Relaxed structures from a DFT study of these cases:
- the reaction Ga(hfac)2* + F* + Hhfac(g) → Ga(hfac)3* + HF(g) at a top Ga atom (originally bonded to 5 F) on amorphous GaF3
- the reaction Ga(hfac)3* → Ga vacancy + Ga(hfac)3(g) at a top Ga atom (originally bonded to 5 F) on amorphous GaF3
- the reaction Ga* + 3 F* → Ga vacancy + GaF3(g) at a top Ga atom (originally bonded to 5 F) on amorphous GaF3
- the reaction Ga* + 3 F* + 3 Hhfac(g) → Ga vacancy + Ga(hfac)3(g) + 3 HF(g) at a top Ga atom (originally bonded to 5 F) on amorphous GaF3
- the vacancy left by removing a top Ga atom (originally bonded to 5 F) and 3 F on amorphous GaF3
- a top Ga atom (originally bonded to 5 F) carrying 2 hfac (the surface has 2 F fewer) on amorphous GaF3
- a top Ga atom (originally bonded to 5 F) carrying 3 hfac (the surface has 3 F fewer) on amorphous GaF3

They can include metastable forms and reference structures, such as a clean host or a free molecule. Learned potentials proposed many of the starting structures, and made any amorphous part.

A slab (C15F87Ga24H3O6), relaxed in r2SCAN+rVV10 with the first 37 atoms held:
135
Lattice="11.8 0 0 0 11.8 0 0 0 30" pbc="T T F"
F 5.499 10.3 6
F 2.721 4.565 6.251
F 8.123 4.655 6.911
F 0.906 1.278 6.956
F 5.497 5.391 7.026
F 10.036 0.454 7.3
F 3.39 7.111 7.346
F 7.75 7.463 7.412
Ga 3.699 5.171 7.524
F 10.577 3.028 7.555
Ga 5.578 10.918 7.602
F 7.37 11.511 7.599
F 5.22 0.968 7.843
Ga 7.06 5.948 7.872
F 0.721 6.88 7.936
F 3.733 10.646 8.024
Ga 11.488 1.407 8.189
F 8.195 2.291 8.338
F 4.308 3.477 8.263
Ga 9.163 3.945 8.331
F 10.085 5.64 8.307
F 1.759 9.291 8.547
Ga 8.721 0.465 8.625
Ga 2.305 7.481 8.839
F 2.752 1.047 8.898
F 10.232 8.165 8.928
F 5.935 9.578 8.884
F 2.911 5.622 9.138
F 5.808 6.727 9.138
F 9.158 10.447 9.086
Ga 2.246 11.035 9.052
F 0.512 11.544 9.05
Ga 4.396 1.905 9.258
F 7.716 4.903 9.253
Ga 11.276 6.661 9.362
F 0.51 2.511 9.515
F 10.194 1.097 9.606
F 3.761 8.148 9.821
F 9.895 3.622 10.014
F 0.229 5.07 9.953
F 4.782 0.209 10.16
F 6.01 2.286 10.21
F 0.991 7.488 10.207
Ga 5.615 8.217 10.237
Ga 9.214 9.047 10.239
F 7.774 0.458 10.296
F 7.604 8.171 10.312
F 3.547 2.849 10.628
F 2.944 10.564 10.678
Ga 11.541 3.51 10.922
F 10.092 6.732 10.897
F 10.769 9.272 11.213
F 1.709 1.139 11.38
F 5.341 9.636 11.411
F 5.806 4.694 11.463
F 8.109 3.048 11.613
Ga 7.034 1.498 11.674
F 1.387 3.765 11.77
F 2.882 5.934 11.812
F 5.379 7.145 11.752
F 8.592 10.026 11.812
Ga 4.365 11.213 11.813
F 11.203 1.981 11.995
F 0.95 10.698 11.976
F 6.054 0.024 12.315
Ga 2.701 2.56 12.289
F 10.705 4.493 12.274
F 2.201 8.339 12.304
F 8.315 5.676 12.413
F 3.847 1.083 12.589
Ga 4.549 5.573 12.569
Ga 0.503 0.612 12.744
F 0.158 6.852 12.68
Ga 7.19 4.237 12.789
Ga 10.174 6.226 12.791
F 10.614 11.58 12.827
F 6.163 2.601 12.928
Ga 10.086 9.782 12.963
F 8.228 0.814 13.066
F 3.743 3.848 13.09
F 9.449 8.01 13.146
F 3.467 10.433 13.24
Ga 1.955 6.769 13.393
Ga 1.681 9.725 13.447
F 1.491 1.98 13.656
F 5.935 5.199 13.808
F 11.648 9.237 13.758
F 3.804 6.604 13.931
F 1.211 11.375 14.244
O 8.252 3.703 14.306
F 5.205 8.693 14.305
F 1.496 5.403 14.381
F 10.157 5.815 14.508
F 1.972 8.354 14.676
O 9.416 10.436 14.723
O 6.849 10.887 14.808
Ga 8.353 0.461 14.896
O 9.968 1.473 14.962
F 7.7 6.349 15.163
O 6.871 1.621 15.362
C 8.696 4.159 15.389
F 4.028 1.338 15.514
C 5.453 9.149 15.533
C 6.825 9.829 15.471
F 4.826 3.348 15.666
C 9.187 9.591 15.709
C 10.289 2.333 15.854
F 4.501 10.017 15.881
C 8.028 5.398 16.029
F 10.858 7.913 15.958
C 7.937 9.219 16.09
C 9.682 3.529 16.162
C 4.771 2.166 16.264
F 0.249 0.821 16.373
C 6.175 1.555 16.413
F 5.434 8.128 16.391
C 10.409 9.051 16.472
F 11.386 9.955 16.466
F 0.667 2.933 16.592
F 6.893 4.964 16.62
C 11.527 1.992 16.71
O 8.641 0.164 16.848
H 7.795 8.467 16.85
H 10.085 4.086 16.995
F 8.785 5.953 16.984
F 4.166 2.311 17.45
C 6.545 0.973 17.624
F 10.056 8.819 17.747
C 7.78 0.353 17.756
F 11.168 1.933 18.012
H 5.883 1.037 18.472
F 7.758 10.263 19.142
C 8.162 11.549 19.117
F 9.474 11.579 19.308
F 7.563 0.385 20.128

A slab (C15F87Ga24H3O6), relaxed in r2SCAN+rVV10 with the first 37 atoms held:
135
Lattice="11.8 0 0 0 11.8 0 0 0 30" pbc="T T F"
F 5.499 10.3 6
F 2.721 4.565 6.251
F 8.123 4.655 6.911
F 0.906 1.278 6.956
F 5.497 5.391 7.026
F 10.036 0.454 7.3
F 3.39 7.111 7.346
F 7.75 7.463 7.412
Ga 3.699 5.171 7.524
F 10.577 3.028 7.555
Ga 5.578 10.918 7.602
F 7.37 11.511 7.599
F 5.22 0.968 7.843
Ga 7.06 5.948 7.872
F 0.721 6.88 7.936
F 3.733 10.646 8.024
Ga 11.488 1.407 8.189
F 8.195 2.291 8.338
F 4.308 3.477 8.263
Ga 9.163 3.945 8.331
F 10.085 5.64 8.307
F 1.759 9.291 8.547
Ga 8.721 0.465 8.625
Ga 2.305 7.481 8.839
F 2.752 1.047 8.898
F 10.232 8.165 8.928
F 5.935 9.578 8.884
F 2.911 5.622 9.138
F 5.808 6.727 9.138
F 9.158 10.447 9.086
Ga 2.246 11.035 9.052
F 0.512 11.544 9.05
Ga 4.396 1.905 9.258
F 7.716 4.903 9.253
Ga 11.276 6.661 9.362
F 0.51 2.511 9.515
F 10.194 1.097 9.606
F 3.759 8.161 9.838
F 0.273 5.081 9.892
F 9.897 3.672 10.005
F 4.71 0.143 10.151
F 1.032 7.484 10.225
Ga 5.637 8.216 10.239
Ga 9.258 9.047 10.239
F 7.758 0.455 10.292
F 5.958 2.248 10.271
F 7.614 8.192 10.318
F 3.46 2.799 10.602
F 2.703 10.673 10.818
Ga 11.55 3.563 10.882
F 10.117 6.746 10.896
F 10.925 9.229 11.115
F 5.281 9.634 11.386
F 5.98 4.681 11.516
F 1.464 1.186 11.645
F 8.139 3.01 11.573
Ga 7.06 1.474 11.705
F 1.399 3.829 11.745
F 3.023 5.96 11.741
F 8.747 10.033 11.748
F 5.425 7.135 11.766
Ga 4.324 11.207 11.833
F 11 2.171 11.978
F 10.762 4.586 12.247
F 6.042 0.02 12.323
Ga 2.667 2.557 12.298
F 11.066 11.474 12.344
F 3.801 1.076 12.548
F 8.396 5.695 12.516
Ga 4.727 5.532 12.605
F 0.287 6.796 12.583
Ga 10.238 6.271 12.832
Ga 10.343 9.815 12.84
Ga 7.368 4.17 12.883
F 6.275 2.573 13.011
F 3.809 3.854 12.984
F 8.294 0.793 13.086
Ga 0.217 1.086 13.135
F 9.666 8.075 13.114
F 2.287 8.243 13.147
Ga 1.991 6.397 13.251
F 3.605 10.346 13.298
F 1.552 2.303 13.805
F 0.101 9.364 13.776
F 1.412 11.549 13.803
F 6.076 5.111 13.878
F 3.815 6.392 13.978
Ga 1.934 9.814 14.087
O 8.649 3.542 14.171
F 9.515 10.614 14.256
F 1.464 5.186 14.366
F 6.264 7.907 14.366
O 10.78 1.477 14.521
F 10.386 5.945 14.554
Ga 8.176 0.158 14.832
O 6.962 10.509 14.899
F 4.695 0.285 15.026
F 4.486 2.432 15.235
C 9.098 3.874 15.302
F 7.968 5.974 15.36
O 7.135 1.534 15.495
C 10.973 2.238 15.55
F 4.818 9.013 15.545
C 6.042 8.481 15.558
F 2.156 9.513 15.765
C 7.082 9.588 15.768
C 4.804 1.308 15.895
C 10.207 3.305 15.945
F 0.92 0.74 16.143
C 8.298 4.923 16.11
C 6.23 1.409 16.44
C 0.317 1.87 16.521
F 7.156 4.347 16.522
F 6.083 7.548 16.506
O 9.092 11.606 16.482
F 1.228 2.843 16.582
F 3.888 1.119 16.848
C 8.005 9.496 16.801
H 10.465 3.737 16.899
C 8.945 10.491 17.069
F 8.953 5.364 17.181
H 7.991 8.618 17.428
F 11.186 10.118 17.597
C 6.395 1.426 17.784
F 11.628 1.682 17.752
O 8.638 2.203 18.042
C 9.988 10.269 18.176
H 5.515 1.261 18.39
C 7.63 1.701 18.488
F 9.727 9.178 18.9
F 10.039 11.321 18.989
C 7.586 1.308 19.989
F 7.37 11.778 20.099
F 8.714 1.603 20.614
F 6.572 1.931 20.617

A slab (C15F87Ga24H3O6), relaxed in r2SCAN+rVV10 with the first 37 atoms held:
135
Lattice="11.8 0 0 0 11.8 0 0 0 30" pbc="T T F"
F 5.499 10.3 6
F 2.721 4.565 6.251
F 8.123 4.655 6.911
F 0.906 1.278 6.956
F 5.497 5.391 7.026
F 10.036 0.454 7.3
F 3.39 7.111 7.346
F 7.75 7.463 7.412
Ga 3.699 5.171 7.524
F 10.577 3.028 7.555
Ga 5.578 10.918 7.602
F 7.37 11.511 7.599
F 5.22 0.968 7.843
Ga 7.06 5.948 7.872
F 0.721 6.88 7.936
F 3.733 10.646 8.024
Ga 11.488 1.407 8.189
F 8.195 2.291 8.338
F 4.308 3.477 8.263
Ga 9.163 3.945 8.331
F 10.085 5.64 8.307
F 1.759 9.291 8.547
Ga 8.721 0.465 8.625
Ga 2.305 7.481 8.839
F 2.752 1.047 8.898
F 10.232 8.165 8.928
F 5.935 9.578 8.884
F 2.911 5.622 9.138
F 5.808 6.727 9.138
F 9.158 10.447 9.086
Ga 2.246 11.035 9.052
F 0.512 11.544 9.05
Ga 4.396 1.905 9.258
F 7.716 4.903 9.253
Ga 11.276 6.661 9.362
F 0.51 2.511 9.515
F 10.194 1.097 9.606
F 3.771 8.154 9.831
F 0.306 5.069 9.861
F 9.91 3.698 10.026
F 4.689 0.183 10.23
F 7.671 0.402 10.198
F 1.025 7.442 10.242
Ga 5.667 8.235 10.228
F 5.954 2.253 10.265
F 7.65 8.255 10.346
Ga 9.325 9.106 10.324
F 3.493 2.843 10.617
F 2.731 10.642 10.787
Ga 11.581 3.596 10.861
F 10.099 6.561 10.872
F 10.809 8.975 11.249
F 1.552 1.195 11.393
F 8.004 3.069 11.392
F 5.507 4.608 11.372
F 5.394 9.661 11.35
Ga 7.085 1.426 11.65
F 7.846 5.8 11.726
F 1.4 3.813 11.763
F 2.838 6.254 11.827
F 5.337 7.147 11.771
F 10.957 11.489 11.785
F 8.637 10.087 11.869
Ga 4.324 11.161 11.905
F 11.024 2.225 11.996
Ga 2.675 2.541 12.273
F 10.795 4.611 12.291
F 6.065 0.068 12.377
Ga 7.039 4.264 12.504
F 3.796 1.106 12.606
Ga 4.464 5.634 12.561
Ga 9.522 5.863 12.567
F 1.507 8.658 12.62
F 8.56 0.799 12.678
Ga 0.286 0.894 12.739
F 6.36 2.586 13.037
F 3.622 3.955 13.084
Ga 9.657 11.065 13.076
F 1.359 11.231 13.245
F 3.76 10.278 13.321
Ga 1.972 7.029 13.365
F 8.548 4.51 13.616
F 0.648 5.957 13.648
F 9.652 7.201 13.646
F 1.464 2.063 13.682
F 5.936 5.263 13.681
F 10.927 9.716 13.779
F 3.634 6.547 14.05
F 10.812 0.522 14.066
Ga 0.918 9.702 14.135
F 8.65 10.697 14.566
F 1.61 8.156 14.932
F 4.912 1.299 15.184
F 10.699 3.187 15.168
F 4.887 8.588 15.259
H 8.148 3.074 15.741
F 5.762 3.217 15.736
O 1.035 10.621 15.759
C 8.227 2.031 16.007
C 7.078 1.26 16.139
C 5.694 1.922 16.065
F 5.813 6.818 16.108
O 7.335 9.156 16.217
C 9.479 1.505 16.314
C 10.674 2.478 16.304
O 7.014 0.022 16.388
F 0.029 1.838 16.436
C 5.308 8.024 16.389
O 10.222 9.531 16.516
Ga 8.559 10.615 16.496
O 9.756 0.324 16.67
F 3.555 10.678 16.682
C 1.248 10.222 16.95
C 6.393 8.908 17.019
F 4.251 7.853 17.198
F 5.113 1.833 17.273
F 10.553 3.345 17.326
C 10.922 9.072 17.444
C 2.542 10.805 17.543
C 0.456 9.406 17.73
F 2.36 0.308 17.785
F 9.055 7.715 18.049
C 6.269 9.328 18.342
F 11.036 6.908 18.379
C 10.299 8.028 18.404
O 8.342 10.503 18.432
H 0.868 9.044 18.661
F 2.894 10.211 18.693
H 5.396 9.046 18.906
C 7.269 10.07 18.954
F 10.282 8.481 19.665
C 7.132 10.447 20.435
F 7.132 11.78 20.561
F 6.002 9.978 20.976
F 8.163 9.961 21.133

A slab (C15F87Ga24H3O6), relaxed in r2SCAN+rVV10 with the first 37 atoms held:
135
Lattice="11.8 0 0 0 11.8 0 0 0 30" pbc="T T F"
F 5.499 10.3 6
F 2.721 4.565 6.251
F 8.123 4.655 6.911
F 0.906 1.278 6.956
F 5.497 5.391 7.026
F 10.036 0.454 7.3
F 3.39 7.111 7.346
F 7.75 7.463 7.412
Ga 3.699 5.171 7.524
F 10.577 3.028 7.555
Ga 5.578 10.918 7.602
F 7.37 11.511 7.599
F 5.22 0.968 7.843
Ga 7.06 5.948 7.872
F 0.721 6.88 7.936
F 3.733 10.646 8.024
Ga 11.488 1.407 8.189
F 8.195 2.291 8.338
F 4.308 3.477 8.263
Ga 9.163 3.945 8.331
F 10.085 5.64 8.307
F 1.759 9.291 8.547
Ga 8.721 0.465 8.625
Ga 2.305 7.481 8.839
F 2.752 1.047 8.898
F 10.232 8.165 8.928
F 5.935 9.578 8.884
F 2.911 5.622 9.138
F 5.808 6.727 9.138
F 9.158 10.447 9.086
Ga 2.246 11.035 9.052
F 0.512 11.544 9.05
Ga 4.396 1.905 9.258
F 7.716 4.903 9.253
Ga 11.276 6.661 9.362
F 0.51 2.511 9.515
F 10.194 1.097 9.606
F 3.76 8.137 9.835
F 9.885 3.609 10.009
F 0.215 5.07 9.957
F 4.766 0.186 10.144
F 5.987 2.274 10.232
F 1.011 7.487 10.222
Ga 5.625 8.224 10.235
F 7.767 0.453 10.291
F 7.607 8.194 10.313
Ga 9.241 9.056 10.26
F 3.499 2.893 10.57
F 2.905 10.556 10.688
Ga 11.524 3.496 10.919
F 10.056 6.73 10.875
F 10.827 9.262 11.218
F 1.66 1.139 11.376
F 5.819 4.692 11.449
F 5.301 9.624 11.419
F 8.102 3.027 11.611
Ga 7.03 1.473 11.686
F 2.9 5.954 11.712
F 1.366 3.803 11.766
F 5.385 7.148 11.762
F 8.647 9.992 11.837
Ga 4.337 11.214 11.813
F 11.192 1.998 12.038
Ga 2.693 2.574 12.231
F 1.075 10.703 12.22
F 6.044 0.004 12.305
F 10.653 4.464 12.254
F 8.284 5.671 12.4
F 3.879 1.146 12.486
Ga 4.579 5.581 12.552
F 0.138 6.756 12.559
Ga 0.494 0.647 12.805
Ga 7.189 4.211 12.791
Ga 10.129 6.193 12.771
F 2.165 8.323 12.791
F 10.621 11.548 12.77
F 6.153 2.595 12.927
F 3.723 3.89 13.028
Ga 10.174 9.747 12.987
F 8.231 0.792 13.058
F 9.493 7.984 13.145
Ga 1.896 6.553 13.224
F 3.476 10.571 13.306
F 1.559 2.033 13.628
F 5.938 5.195 13.803
F 11.695 9.174 13.849
Ga 1.709 9.881 13.824
F 3.713 6.509 13.912
O 8.255 3.677 14.302
F 1.385 5.385 14.399
F 0.979 11.571 14.427
F 10.161 5.766 14.483
F 5.015 8.726 14.5
O 9.447 10.389 14.733
O 6.869 10.822 14.763
Ga 8.342 0.401 14.889
O 9.94 1.438 14.988
F 7.712 6.325 15.147
F 4.026 1.311 15.319
O 6.844 1.56 15.315
F 2.174 9.125 15.325
C 8.674 4.122 15.398
C 6.833 9.792 15.472
F 4.797 3.315 15.619
C 5.428 9.209 15.672
C 9.201 9.534 15.708
C 10.222 2.27 15.923
C 8.01 5.372 16.023
F 10.817 7.808 15.978
C 7.943 9.172 16.079
F 4.603 10.173 16.079
C 4.717 2.1 16.153
F 0.761 2.282 16.22
C 9.623 3.476 16.206
C 6.119 1.497 16.347
C 10.402 8.964 16.486
F 11.403 9.83 16.496
F 6.861 4.955 16.593
F 5.418 8.224 16.573
O 8.574 0.12 16.848
C 11.428 1.876 16.802
H 7.795 8.431 16.848
F 11.488 0.56 16.973
F 8.759 5.919 16.987
H 9.981 4.016 17.067
F 4.047 2.181 17.306
C 6.463 0.937 17.574
C 7.7 0.33 17.74
F 10.022 8.741 17.757
F 11.358 2.447 18.017
H 5.78 1.004 18.405
F 7.857 10.261 19.147
C 8.091 11.586 19.122
F 9.382 11.789 19.362
F 7.377 0.348 20.102
